Relaxed structures: Cu(111) on BaSO4(001) (baryte structure)

The metal film is strained to fit the substrate, and the learned potential PET-MAD placed it. DFT then relaxed the substrate's upper half and the film's two nearest planes, with the rest of the film rigid.

The substrate's slab alone (16 Ba, 64 O and 16 S atoms), relaxed in r2SCAN+rVV10:
96
Lattice="-8.8478 5.4079 0 -8.8478 -5.4079 0 0 0 33.1351" pbc="T T F"
O -7.122 -4.297 5.5
O -7.122 1.111 5.5
O -9.556 -4.53 5.826
O -9.556 0.878 5.826
S -8.257 -4.295 6.445
O -12.533 -2.902 6.386
Ba -14.875 -1.533 6.413
Ba -6.027 -1.533 6.413
S -8.257 1.113 6.445
O -12.533 2.506 6.386
O -12.686 0.068 6.521
O -3.839 0.068 6.521
O -8.248 -2.985 7.187
O -8.248 2.423 7.187
S -12.711 1.338 7.285
S -3.863 1.338 7.285
Ba -10.505 -1.332 7.543
O -16.868 0.027 7.463
O -8.02 0.027 7.463
Ba -10.506 4.075 7.543
O -14.021 1.474 7.966
O -5.173 1.474 7.966
O -11.592 1.321 8.265
O -2.744 1.321 8.265
O -14.942 -1.347 9.077
O -6.094 -1.347 9.077
O -12.517 -1.388 9.445
O -3.669 -1.388 9.445
Ba -7.23 -4.077 9.808
Ba -7.23 1.331 9.808
O -9.555 -2.539 10
O -9.586 -0.136 10.01
O -0.738 -0.136 10.01
O -9.555 2.869 10
S -13.844 -1.364 10.074
S -4.996 -1.364 10.074
O -5.162 -2.562 10.94
S -9.422 -1.339 10.877
O -13.977 -0.153 10.929
O -5.129 -0.153 10.929
O -5.162 2.846 10.94
S -9.422 4.069 10.877
Ba -11.646 1.37 11.076
Ba -2.798 1.37 11.076
O -8.092 -1.325 11.498
O -8.092 4.083 11.498
O -10.514 -1.352 11.875
O -10.514 4.056 11.875
O -7.182 -4.056 12.606
O -7.182 1.352 12.606
O -9.605 -4.082 12.979
O -9.605 1.326 12.979
Ba -14.901 -1.364 13.404
Ba -6.053 -1.364 13.404
O -12.537 -2.839 13.538
O -12.537 2.568 13.538
S -8.276 -4.066 13.602
O -12.571 0.159 13.551
O -3.723 0.159 13.551
S -8.276 1.341 13.602
S -12.704 1.371 14.405
S -3.856 1.371 14.405
O -8.145 -2.864 14.477
O -16.961 0.141 14.473
O -8.114 0.141 14.473
O -8.145 2.544 14.477
Ba -10.469 -1.325 14.673
Ba -10.469 4.083 14.673
O -14.03 1.397 15.034
O -5.182 1.397 15.034
O -11.606 1.354 15.402
O -2.758 1.354 15.402
O -14.957 -1.314 16.214
O -6.11 -1.314 16.214
O -12.529 -1.464 16.513
O -3.682 -1.464 16.513
Ba -7.196 -4.066 16.936
Ba -7.196 1.342 16.936
O -9.681 -0.014 17.023
O -0.833 -0.014 17.023
S -13.839 -1.329 17.193
S -4.991 -1.329 17.193
O -9.464 -2.415 17.27
O -9.464 2.993 17.27
S -9.445 -1.113 18.027
O -13.864 -0.058 17.956
O -5.016 -0.058 17.956
S -9.444 4.295 18.027
O -5.168 -2.496 18.093
Ba -11.676 1.541 18.065
Ba -2.829 1.541 18.065
O -5.168 2.912 18.093
O -8.141 -0.896 18.643
O -8.141 4.512 18.643
O -10.575 -1.116 18.977
O -10.575 4.291 18.977

The strained film alone (76 Cu atoms), relaxed in r2SCAN+rVV10:
76
Lattice="-8.8478 5.4079 0 -8.8478 -5.4079 0 0 0 33.1351" pbc="T T F"
Cu -9.492 -3.783 21.126
Cu -7.164 -3.499 21.126
Cu -13.217 -2.076 21.126
Cu -10.889 -1.791 21.126
Cu -8.561 -1.506 21.126
Cu -6.232 -1.222 21.126
Cu -3.904 -0.937 21.126
Cu -1.575 -0.652 21.126
Cu -16.943 -0.368 21.126
Cu -14.614 -0.083 21.126
Cu -12.286 0.201 21.126
Cu -9.958 0.486 21.126
Cu -7.629 0.771 21.126
Cu -5.301 1.055 21.126
Cu -2.972 1.34 21.126
Cu -13.683 2.194 21.126
Cu -11.355 2.478 21.126
Cu -9.026 2.763 21.126
Cu -6.698 3.048 21.126
Cu -8.234 -4.397 23.238
Cu -11.96 -2.69 23.238
Cu -9.631 -2.405 23.238
Cu -7.303 -2.12 23.238
Cu -4.974 -1.836 23.238
Cu -2.646 -1.551 23.238
Cu -15.685 -0.982 23.238
Cu -13.357 -0.697 23.238
Cu -11.028 -0.413 23.238
Cu -8.7 -0.128 23.238
Cu -6.371 0.157 23.238
Cu -4.043 0.441 23.238
Cu -1.715 0.726 23.238
Cu -14.754 1.295 23.238
Cu -12.425 1.58 23.238
Cu -10.097 1.864 23.238
Cu -7.768 2.149 23.238
Cu -5.44 2.434 23.238
Cu -9.165 4.141 23.238
Cu -10.702 -3.301 25.35
Cu -8.374 -3.016 25.35
Cu -6.045 -2.732 25.35
Cu -14.428 -1.593 25.35
Cu -12.099 -1.309 25.35
Cu -9.771 -1.024 25.35
Cu -7.442 -0.739 25.35
Cu -5.114 -0.455 25.35
Cu -2.786 -0.17 25.35
Cu -0.457 0.115 25.35
Cu -15.825 0.399 25.35
Cu -13.496 0.684 25.35
Cu -11.168 0.968 25.35
Cu -8.839 1.253 25.35
Cu -6.511 1.538 25.35
Cu -4.183 1.822 25.35
Cu -12.565 2.961 25.35
Cu -10.237 3.245 25.35
Cu -7.908 3.53 25.35
Cu -9.46 -3.87 27.406
Cu -7.132 -3.586 27.406
Cu -13.186 -2.162 27.406
Cu -10.857 -1.878 27.406
Cu -8.529 -1.593 27.406
Cu -6.201 -1.309 27.406
Cu -3.872 -1.024 27.406
Cu -1.544 -0.739 27.406
Cu -16.911 -0.455 27.406
Cu -14.583 -0.17 27.406
Cu -12.254 0.115 27.406
Cu -9.926 0.399 27.406
Cu -7.598 0.684 27.406
Cu -5.269 0.968 27.406
Cu -2.941 1.253 27.406
Cu -13.651 2.107 27.406
Cu -11.323 2.392 27.406
Cu -8.995 2.676 27.406
Cu -6.666 2.961 27.406
